Relaxed structures from a DFT study of these cases:
- the reaction Zn(hfac)* + F* + Hhfac(g) → Zn(hfac)2* + HF(g) at a top Zn atom (originally bonded to 4 F and 1 O) on fluorinated wurtzite ZnO(10-10), with 11.9 F per nm²
- the reaction Zn(hfac)2* → Zn vacancy + Zn(hfac)2(g) at a top Zn atom (originally bonded to 4 F and 1 O) on fluorinated wurtzite ZnO(10-10), with 11.9 F per nm²
- the reaction Zn* + 2 F* → Zn vacancy + ZnF2(g) at a top Zn atom (originally bonded to 4 F and 1 O) on fluorinated wurtzite ZnO(10-10), with 11.9 F per nm²
- the reaction Zn* + 2 F* + 2 Hhfac(g) → Zn vacancy + Zn(hfac)2(g) + 2 HF(g) at a top Zn atom (originally bonded to 4 F and 1 O) on fluorinated wurtzite ZnO(10-10), with 11.9 F per nm²
- a top Zn atom (originally bonded to 4 F and 1 O) carrying 2 hfac (the surface has 2 F fewer) on fluorinated wurtzite ZnO(10-10), with 11.9 F per nm²
- a top Zn atom (originally bonded to 4 F and 1 O) carrying 1 hfac (the surface has 1 F fewer) on fluorinated wurtzite ZnO(10-10), with 11.9 F per nm²

They can include metastable forms and reference structures, such as a clean host or a free molecule. Learned potentials proposed many of the starting structures, and made any amorphous part.

A slab (C10F42H2O52Zn64), relaxed in r2SCAN+rVV10 with the first 72 atoms held:
170
Lattice="12.232 0 0 -5.4269 10.9622 0 0 0 32.5" pbc="T T F"
F 7.604 2.604 6
F 3.189 5.344 6
F -1.225 8.085 6
F 6.592 10.825 6
F 5.708 0.108 6.566
F 1.293 2.848 6.566
F 9.11 5.589 6.566
F 4.696 8.329 6.566
Zn 0.763 1.065 7.164
Zn 8.58 3.806 7.164
Zn 4.166 6.546 7.164
Zn -0.249 9.287 7.164
Zn 6.806 1.475 7.353
Zn 2.391 4.216 7.353
Zn -2.023 6.957 7.353
Zn 5.794 9.697 7.353
O 2.419 0.333 7.753
O 10.237 3.073 7.753
O 5.822 5.814 7.753
O 1.407 8.554 7.753
F 8.484 0.379 7.923
F 4.069 3.119 7.923
F -0.345 5.86 7.923
F 7.472 8.6 7.923
O 11.643 0.29 8.563
Zn 10.093 1.431 8.645
O 7.228 3.031 8.563
Zn 5.678 4.171 8.645
O 2.813 5.771 8.563
Zn 1.264 6.912 8.645
O -1.601 8.512 8.563
Zn -3.151 9.652 8.645
Zn 3.641 1.34 8.679
Zn -0.774 4.081 8.679
Zn 7.043 6.822 8.679
Zn 2.629 9.562 8.679
F 5.519 0.695 8.988
F 1.105 3.436 8.988
F 8.922 6.176 8.988
F 4.507 8.917 8.988
Zn 12.2 0.006 10.413
Zn 7.785 2.747 10.413
Zn 3.371 5.487 10.413
Zn -1.044 8.228 10.413
O 9.46 1.704 10.505
O 5.045 4.444 10.505
O 0.63 7.185 10.505
O -3.784 9.925 10.505
O 3.331 1.725 10.573
O -1.083 4.466 10.573
O 6.734 7.206 10.573
O 2.319 9.947 10.573
Zn 6.114 0.017 10.766
Zn 1.699 2.757 10.766
Zn -2.716 5.498 10.766
Zn 5.102 8.238 10.766
Zn 9.171 0.023 11.44
Zn 10.832 2.724 11.447
Zn 4.756 2.763 11.44
Zn 0.342 5.504 11.44
Zn 6.417 5.465 11.447
Zn -4.073 8.244 11.44
Zn 2.002 8.205 11.447
Zn -2.412 10.946 11.447
O 0.27 1.677 11.48
O 6.446 1.766 11.519
O 8.087 4.417 11.48
O 2.031 4.507 11.519
O -2.384 7.247 11.519
O 3.673 7.158 11.48
O -0.742 9.898 11.48
O 5.433 9.988 11.519
O 2.471 0.286 13.343
O 8.653 0.382 13.312
Zn 0.787 1.331 13.346
O 4.241 3.129 13.305
Zn 8.622 4.05 13.347
O 5.918 5.783 13.349
O -0.164 5.863 13.336
Zn 4.233 6.804 13.324
O 1.456 8.518 13.333
O 7.687 8.586 13.326
Zn 6.979 1.398 13.37
O 10.313 3.025 13.368
Zn 2.566 4.156 13.368
Zn -1.834 6.909 13.382
Zn -0.224 9.55 13.351
Zn 6.019 9.624 13.355
Zn 3.899 1.381 14.044
Zn 2.897 9.591 14.028
Zn -0.522 4.134 14.115
Zn 7.402 6.809 14.067
O 4.548 8.576 14.142
O 5.541 0.344 14.212
O 1.127 3.092 14.183
O 9.032 5.767 14.225
O 11.649 0.338 14.309
O 7.261 3.056 14.312
O 2.832 5.851 14.269
Zn 9.969 1.364 14.447
Zn 5.605 4.1 14.397
Zn 1.156 6.872 14.433
O -1.535 8.554 14.377
Zn -3.221 9.583 14.45
F 3.271 1.976 15.843
F 6.751 7.55 15.8
F 2.247 10.095 15.858
F -0.996 4.757 16.02
Zn 4.891 8.209 16.007
Zn 1.424 2.732 16.076
Zn 3.484 5.576 16.09
Zn 0.392 10.925 16.095
Zn 0.055 0.1 16.159
Zn 7.826 2.837 16.213
O 4.952 4.36 16.209
Zn 9.323 5.41 16.171
O 9.302 1.606 16.285
O 0.683 7.17 16.329
Zn -0.947 8.239 16.28
O -3.824 9.953 16.281
F -2.745 7.326 16.612
F 1.934 4.495 16.77
O 7.801 4.602 16.831
F 5.269 9.959 16.823
F 6.205 1.747 16.886
O 0.088 1.807 16.922
O 3.711 7.207 16.98
O -0.795 9.934 17.083
Zn 4.541 2.854 17.447
Zn 7.927 8.359 17.426
Zn 9.003 0.042 17.458
Zn 2.071 8.037 17.487
Zn 6.204 5.295 17.57
Zn 0.324 5.603 17.583
Zn 10.705 2.343 17.686
Zn -2.451 10.656 17.669
F 3.437 1.507 18.294
O 10.031 4.051 18.334
F 6.808 7.024 18.259
F 2.474 9.716 18.329
O -1.115 6.652 18.489
F 10.061 0.906 18.819
F 5.222 4.109 18.783
F -3.377 9.357 18.807
O 0.385 4.044 18.87
O 1.651 6.595 18.904
F 7.888 2.62 19.124
C 9.42 4.425 19.377
C -1.742 6.622 19.575
F 0.742 1.542 19.726
C 1.185 3.876 19.825
F 4.246 7.374 19.8
C 2.278 6.069 19.879
C 8.466 3.417 20.046
C -2.651 5.652 20.01
F -0.856 8.801 19.96
C 2.131 4.772 20.339
C 0.996 2.54 20.572
C 3.243 7.015 20.61
C -1.375 7.742 20.571
F 7.491 4.031 20.718
F 9.14 2.641 20.898
H 9.03 5.84 20.919
F 2.586 8.121 20.975
H 2.735 4.452 21.172
F 2.058 2.21 21.31
F -2.402 8.126 21.327
F -0.063 2.667 21.392
F -0.422 7.239 21.394
F 3.771 6.458 21.703

A slab (C10F42H2O52Zn64), relaxed in r2SCAN+rVV10 with the first 72 atoms held:
170
Lattice="12.232 0 0 -5.4269 10.9622 0 0 0 32.5" pbc="T T F"
F 7.604 2.604 6
F 3.189 5.344 6
F -1.225 8.085 6
F 6.592 10.825 6
F 5.708 0.108 6.566
F 1.293 2.848 6.566
F 9.11 5.589 6.566
F 4.696 8.329 6.566
Zn 0.763 1.065 7.164
Zn 8.58 3.806 7.164
Zn 4.166 6.546 7.164
Zn -0.249 9.287 7.164
Zn 6.806 1.475 7.353
Zn 2.391 4.216 7.353
Zn -2.023 6.957 7.353
Zn 5.794 9.697 7.353
O 2.419 0.333 7.753
O 10.237 3.073 7.753
O 5.822 5.814 7.753
O 1.407 8.554 7.753
F 8.484 0.379 7.923
F 4.069 3.119 7.923
F -0.345 5.86 7.923
F 7.472 8.6 7.923
O 11.643 0.29 8.563
Zn 10.093 1.431 8.645
O 7.228 3.031 8.563
Zn 5.678 4.171 8.645
O 2.813 5.771 8.563
Zn 1.264 6.912 8.645
O -1.601 8.512 8.563
Zn -3.151 9.652 8.645
Zn 3.641 1.34 8.679
Zn -0.774 4.081 8.679
Zn 7.043 6.822 8.679
Zn 2.629 9.562 8.679
F 5.519 0.695 8.988
F 1.105 3.436 8.988
F 8.922 6.176 8.988
F 4.507 8.917 8.988
Zn 12.2 0.006 10.413
Zn 7.785 2.747 10.413
Zn 3.371 5.487 10.413
Zn -1.044 8.228 10.413
O 9.46 1.704 10.505
O 5.045 4.444 10.505
O 0.63 7.185 10.505
O -3.784 9.925 10.505
O 3.331 1.725 10.573
O -1.083 4.466 10.573
O 6.734 7.206 10.573
O 2.319 9.947 10.573
Zn 6.114 0.017 10.766
Zn 1.699 2.757 10.766
Zn -2.716 5.498 10.766
Zn 5.102 8.238 10.766
Zn 9.171 0.023 11.44
Zn 10.832 2.724 11.447
Zn 4.756 2.763 11.44
Zn 0.342 5.504 11.44
Zn 6.417 5.465 11.447
Zn -4.073 8.244 11.44
Zn 2.002 8.205 11.447
Zn -2.412 10.946 11.447
O 0.27 1.677 11.48
O 6.446 1.766 11.519
O 8.087 4.417 11.48
O 2.031 4.507 11.519
O -2.384 7.247 11.519
O 3.673 7.158 11.48
O -0.742 9.898 11.48
O 5.433 9.988 11.519
O 2.473 0.308 13.338
O 8.652 0.368 13.316
O 4.249 3.131 13.311
Zn 8.614 4.043 13.349
O -0.172 5.847 13.341
Zn 4.223 6.786 13.329
O 1.461 8.51 13.332
O 7.68 8.603 13.305
Zn -0.201 9.568 13.344
Zn 0.789 1.355 13.356
Zn 6.984 1.404 13.375
O 10.311 3.024 13.373
Zn 2.566 4.146 13.372
O 5.909 5.763 13.35
Zn -1.823 6.914 13.366
Zn 6.005 9.627 13.358
Zn 7.385 6.819 14.015
Zn 2.923 9.566 14.029
Zn 3.906 1.385 14.057
O 5.549 0.349 14.231
O 1.119 3.109 14.217
Zn -0.541 4.134 14.153
O 9.022 5.788 14.182
O 4.565 8.548 14.153
O 11.659 0.339 14.305
O 7.271 3.05 14.339
O 2.832 5.833 14.293
O -1.55 8.578 14.329
Zn 9.973 1.353 14.441
Zn 5.608 4.092 14.436
Zn 1.16 6.854 14.416
Zn -3.238 9.599 14.422
F 6.827 7.579 15.758
F 3.28 1.995 15.851
F 2.247 10.035 15.853
Zn 4.954 8.143 16.023
Zn 0.083 0.069 16.146
Zn 1.445 2.776 16.119
F -1.097 4.724 16.083
Zn 9.259 5.48 16.116
Zn 3.457 5.553 16.137
Zn 0.43 10.941 16.116
Zn 7.882 2.838 16.247
O 4.939 4.355 16.246
Zn -0.945 8.299 16.19
O 9.345 1.595 16.291
O 0.631 7.172 16.29
O -3.783 9.932 16.271
F -2.667 7.332 16.671
F 1.841 4.566 16.834
O 7.803 4.617 16.807
F 5.295 9.926 16.776
F 6.263 1.745 16.913
O 0.177 1.748 16.951
O 3.691 7.216 16.966
O -0.744 9.925 17.107
Zn 2.068 8.096 17.372
Zn 9.079 0.032 17.481
Zn 4.576 2.836 17.479
Zn 7.966 8.349 17.455
Zn 10.79 2.359 17.646
Zn 6.235 5.263 17.631
Zn 0.228 5.691 17.62
Zn -2.426 10.662 17.632
F 6.682 7.089 18.173
F 3.498 1.47 18.292
F 2.472 9.749 18.313
O -0.102 3.935 18.646
O 9.466 3.387 18.69
F 10.243 0.803 18.784
F 5.321 4.033 18.815
O -1.32 6.421 18.765
F -3.324 9.375 18.798
O 1.431 6.849 18.873
C 9.649 3.367 19.934
C -0.184 3.727 19.902
F 8.628 6.769 19.947
F 2.104 4.355 20.048
C -1.229 6.808 19.951
C 1.173 7.176 20.08
F 3.486 7.676 20.209
F 7.699 2.095 20.289
C -1.354 3.481 20.601
F 7.562 4.237 20.589
F 1.555 2.355 20.669
C 8.357 3.171 20.742
C 1.152 3.632 20.655
C -2.551 6.96 20.734
C -0.067 7.131 20.675
C 2.365 7.667 20.921
F -2.638 8.165 21.3
F 2.14 8.902 21.387
H -1.318 3.35 21.672
F -2.598 6.046 21.726
H -0.166 7.429 21.709
F 1.05 4.053 21.921
F 8.586 3.004 22.048
F 2.536 6.856 21.978

A slab (C10F42H2O52Zn64), relaxed in r2SCAN+rVV10 with the first 72 atoms held:
170
Lattice="12.232 0 0 -5.4269 10.9622 0 0 0 32.5" pbc="T T F"
F 7.604 2.604 6
F 3.189 5.344 6
F -1.225 8.085 6
F 6.592 10.825 6
F 5.708 0.108 6.566
F 1.293 2.848 6.566
F 9.11 5.589 6.566
F 4.696 8.329 6.566
Zn 0.763 1.065 7.164
Zn 8.58 3.806 7.164
Zn 4.166 6.546 7.164
Zn -0.249 9.287 7.164
Zn 6.806 1.475 7.353
Zn 2.391 4.216 7.353
Zn -2.023 6.957 7.353
Zn 5.794 9.697 7.353
O 2.419 0.333 7.753
O 10.237 3.073 7.753
O 5.822 5.814 7.753
O 1.407 8.554 7.753
F 8.484 0.379 7.923
F 4.069 3.119 7.923
F -0.345 5.86 7.923
F 7.472 8.6 7.923
O 11.643 0.29 8.563
Zn 10.093 1.431 8.645
O 7.228 3.031 8.563
Zn 5.678 4.171 8.645
O 2.813 5.771 8.563
Zn 1.264 6.912 8.645
O -1.601 8.512 8.563
Zn -3.151 9.652 8.645
Zn 3.641 1.34 8.679
Zn -0.774 4.081 8.679
Zn 7.043 6.822 8.679
Zn 2.629 9.562 8.679
F 5.519 0.695 8.988
F 1.105 3.436 8.988
F 8.922 6.176 8.988
F 4.507 8.917 8.988
Zn 12.2 0.006 10.413
Zn 7.785 2.747 10.413
Zn 3.371 5.487 10.413
Zn -1.044 8.228 10.413
O 9.46 1.704 10.505
O 5.045 4.444 10.505
O 0.63 7.185 10.505
O -3.784 9.925 10.505
O 3.331 1.725 10.573
O -1.083 4.466 10.573
O 6.734 7.206 10.573
O 2.319 9.947 10.573
Zn 6.114 0.017 10.766
Zn 1.699 2.757 10.766
Zn -2.716 5.498 10.766
Zn 5.102 8.238 10.766
Zn 9.171 0.023 11.44
Zn 10.832 2.724 11.447
Zn 4.756 2.763 11.44
Zn 0.342 5.504 11.44
Zn 6.417 5.465 11.447
Zn -4.073 8.244 11.44
Zn 2.002 8.205 11.447
Zn -2.412 10.946 11.447
O 0.27 1.677 11.48
O 6.446 1.766 11.519
O 8.087 4.417 11.48
O 2.031 4.507 11.519
O -2.384 7.247 11.519
O 3.673 7.158 11.48
O -0.742 9.898 11.48
O 5.433 9.988 11.519
O 2.476 0.281 13.345
O 8.651 0.396 13.305
Zn 0.791 1.308 13.331
O 10.293 3.041 13.346
O 4.258 3.144 13.307
O -0.175 5.836 13.338
Zn 4.226 6.815 13.339
O 1.465 8.509 13.344
O 7.677 8.579 13.326
Zn -0.213 9.55 13.348
Zn 6.998 1.444 13.364
Zn 8.618 4.09 13.363
Zn 2.577 4.161 13.365
O 5.919 5.792 13.351
Zn -1.845 6.884 13.388
Zn 5.993 9.586 13.355
Zn 3.918 1.376 14.004
Zn 2.883 9.61 14.043
Zn -0.515 4.102 14.105
Zn 7.383 6.824 14.108
O 5.564 0.363 14.155
O 1.14 3.071 14.156
O 4.521 8.58 14.188
O 11.619 0.33 14.256
O 2.851 5.833 14.3
O 9.019 5.781 14.309
O -1.531 8.541 14.338
Zn 9.966 1.385 14.416
O 7.26 3.092 14.351
Zn 5.582 4.131 14.426
Zn 1.164 6.848 14.426
Zn -3.201 9.564 14.437
F 3.375 2.038 15.811
F 6.645 7.549 15.812
F 2.274 10.29 15.84
Zn 1.485 2.674 16.023
F -1.06 4.474 16.047
Zn 0.005 0.015 16.069
Zn 5.837 0.061 16.058
Zn 4.781 8.216 16.085
Zn 7.893 2.856 16.21
Zn 3.449 5.606 16.164
O -3.865 9.907 16.244
O 9.419 1.674 16.286
O 4.986 4.451 16.263
Zn 9.347 5.464 16.265
O 0.577 7.071 16.279
Zn -0.923 8.301 16.255
F -2.719 7.393 16.656
F 1.891 4.442 16.765
O 0.24 1.667 16.905
F 6.246 1.803 16.915
F 5.219 9.979 16.884
O -0.936 10.081 16.852
O 3.476 7.292 16.981
O 7.961 4.52 17.055
Zn 4.545 2.885 17.447
Zn 7.919 8.383 17.438
Zn 8.964 0.103 17.457
Zn 0.197 5.528 17.496
Zn 10.871 2.294 17.65
Zn -2.54 10.748 17.596
Zn 6.314 5.234 17.657
Zn 1.841 7.978 17.687
F 6.792 7.052 18.243
F 3.349 1.585 18.264
O -1.653 5.673 18.277
F 2.442 9.745 18.303
O -0.106 8.04 18.607
O -0.006 3.673 18.726
F 9.847 1.171 18.827
F 5.271 4.053 18.829
F -3.374 9.44 18.793
O 1.604 6.101 18.88
C -1.986 5.99 19.461
F 0.38 0.997 19.576
C 0.819 3.345 19.631
F 9.369 3.784 19.614
C 2.215 5.381 19.724
F 4.207 6.671 19.665
C -0.709 8.075 19.703
F -0.691 10.428 19.915
C 1.923 4.071 20.081
F 8.009 5.413 20.057
C 9.283 5.003 20.157
C -1.602 7.107 20.187
C 0.494 2.044 20.4
C 3.323 6.119 20.499
C -0.398 9.301 20.583
H 2.54 3.617 20.839
F 0.908 9.323 20.876
F -0.68 2.214 21.024
F 2.748 7.111 21.201
H -2.024 7.244 21.171
F 1.417 1.744 21.315
F 3.976 5.33 21.349
F 9.57 4.893 21.461
F -1.085 9.31 21.729

A slab (C10F42H2O52Zn64), relaxed in r2SCAN+rVV10 with the first 72 atoms held:
170
Lattice="12.232 0 0 -5.4269 10.9622 0 0 0 32.5" pbc="T T F"
F 7.604 2.604 6
F 3.189 5.344 6
F -1.225 8.085 6
F 6.592 10.825 6
F 5.708 0.108 6.566
F 1.293 2.848 6.566
F 9.11 5.589 6.566
F 4.696 8.329 6.566
Zn 0.763 1.065 7.164
Zn 8.58 3.806 7.164
Zn 4.166 6.546 7.164
Zn -0.249 9.287 7.164
Zn 6.806 1.475 7.353
Zn 2.391 4.216 7.353
Zn -2.023 6.957 7.353
Zn 5.794 9.697 7.353
O 2.419 0.333 7.753
O 10.237 3.073 7.753
O 5.822 5.814 7.753
O 1.407 8.554 7.753
F 8.484 0.379 7.923
F 4.069 3.119 7.923
F -0.345 5.86 7.923
F 7.472 8.6 7.923
O 11.643 0.29 8.563
Zn 10.093 1.431 8.645
O 7.228 3.031 8.563
Zn 5.678 4.171 8.645
O 2.813 5.771 8.563
Zn 1.264 6.912 8.645
O -1.601 8.512 8.563
Zn -3.151 9.652 8.645
Zn 3.641 1.34 8.679
Zn -0.774 4.081 8.679
Zn 7.043 6.822 8.679
Zn 2.629 9.562 8.679
F 5.519 0.695 8.988
F 1.105 3.436 8.988
F 8.922 6.176 8.988
F 4.507 8.917 8.988
Zn 12.2 0.006 10.413
Zn 7.785 2.747 10.413
Zn 3.371 5.487 10.413
Zn -1.044 8.228 10.413
O 9.46 1.704 10.505
O 5.045 4.444 10.505
O 0.63 7.185 10.505
O -3.784 9.925 10.505
O 3.331 1.725 10.573
O -1.083 4.466 10.573
O 6.734 7.206 10.573
O 2.319 9.947 10.573
Zn 6.114 0.017 10.766
Zn 1.699 2.757 10.766
Zn -2.716 5.498 10.766
Zn 5.102 8.238 10.766
Zn 9.171 0.023 11.44
Zn 10.832 2.724 11.447
Zn 4.756 2.763 11.44
Zn 0.342 5.504 11.44
Zn 6.417 5.465 11.447
Zn -4.073 8.244 11.44
Zn 2.002 8.205 11.447
Zn -2.412 10.946 11.447
O 0.27 1.677 11.48
O 6.446 1.766 11.519
O 8.087 4.417 11.48
O 2.031 4.507 11.519
O -2.384 7.247 11.519
O 3.673 7.158 11.48
O -0.742 9.898 11.48
O 5.433 9.988 11.519
O 2.476 0.279 13.347
O 8.655 0.397 13.307
Zn 0.791 1.306 13.332
O 10.292 3.039 13.345
O 4.256 3.142 13.305
O -0.174 5.841 13.335
O 5.919 5.791 13.349
Zn 4.226 6.811 13.338
O 1.465 8.514 13.342
O 7.675 8.579 13.328
Zn 7.001 1.443 13.361
Zn 8.619 4.092 13.363
Zn 2.577 4.161 13.366
Zn -1.846 6.888 13.389
Zn -0.216 9.554 13.35
Zn 5.989 9.583 13.357
Zn 3.916 1.375 14.01
Zn 2.886 9.612 14.038
Zn -0.512 4.102 14.09
Zn 7.382 6.824 14.11
O 5.566 0.368 14.15
O 1.141 3.071 14.157
O 4.518 8.573 14.198
O 11.613 0.332 14.253
O 2.845 5.837 14.302
O 9.02 5.783 14.307
O -1.529 8.54 14.341
Zn 9.963 1.39 14.424
O 7.265 3.089 14.351
Zn 5.587 4.125 14.419
Zn 1.159 6.856 14.42
Zn -3.2 9.562 14.442
F 3.366 2.046 15.81
F 6.639 7.525 15.821
F 2.276 10.294 15.834
Zn 1.476 2.679 16.028
F -1.049 4.485 16.023
Zn 12.222 0.012 16.066
Zn 5.842 0.074 16.056
Zn 4.771 8.191 16.091
Zn 7.897 2.858 16.212
O 4.985 4.445 16.248
Zn 3.443 5.593 16.16
O -3.881 9.907 16.243
O 9.421 1.673 16.3
Zn 9.347 5.473 16.263
O 0.589 7.091 16.279
Zn -0.924 8.319 16.27
F -2.726 7.408 16.647
F 1.876 4.449 16.779
O -0.966 10.118 16.814
O 0.241 1.659 16.911
F 6.25 1.809 16.925
F 5.204 9.966 16.873
O 7.949 4.531 17.035
O 3.515 7.248 17.042
Zn 4.545 2.894 17.448
Zn 7.917 8.389 17.443
Zn 8.955 0.088 17.454
Zn 0.165 5.527 17.464
Zn 6.306 5.252 17.633
Zn -2.558 10.773 17.587
Zn 10.877 2.269 17.677
Zn 1.852 7.956 17.686
O -1.694 5.641 18.233
F 3.339 1.606 18.266
F 6.803 7.056 18.26
F 2.407 9.733 18.288
O -0.227 8.062 18.559
O -0.012 3.676 18.73
F 9.862 1.118 18.835
F 5.258 4.089 18.814
F -3.375 9.46 18.792
O 1.499 6.161 18.88
C -2.045 5.952 19.416
F 0.406 1.04 19.599
F 9.354 3.726 19.551
C 0.801 3.393 19.66
C -0.819 8.068 19.658
C 2.093 5.494 19.776
F -0.705 10.416 19.915
F 3.562 7.348 19.976
C 1.853 4.175 20.14
C 9.257 4.937 20.115
F 7.974 5.322 20.051
C -1.695 7.079 20.14
C 0.514 2.083 20.427
C 3.078 6.299 20.643
C -0.485 9.265 20.567
H 2.462 3.764 20.93
F 0.816 9.217 20.891
F -0.653 2.227 21.071
F 4.093 5.562 21.082
H -2.113 7.201 21.127
F 1.456 1.795 21.326
F 9.577 4.81 21.41
F 2.403 6.765 21.712
F -1.197 9.285 21.697
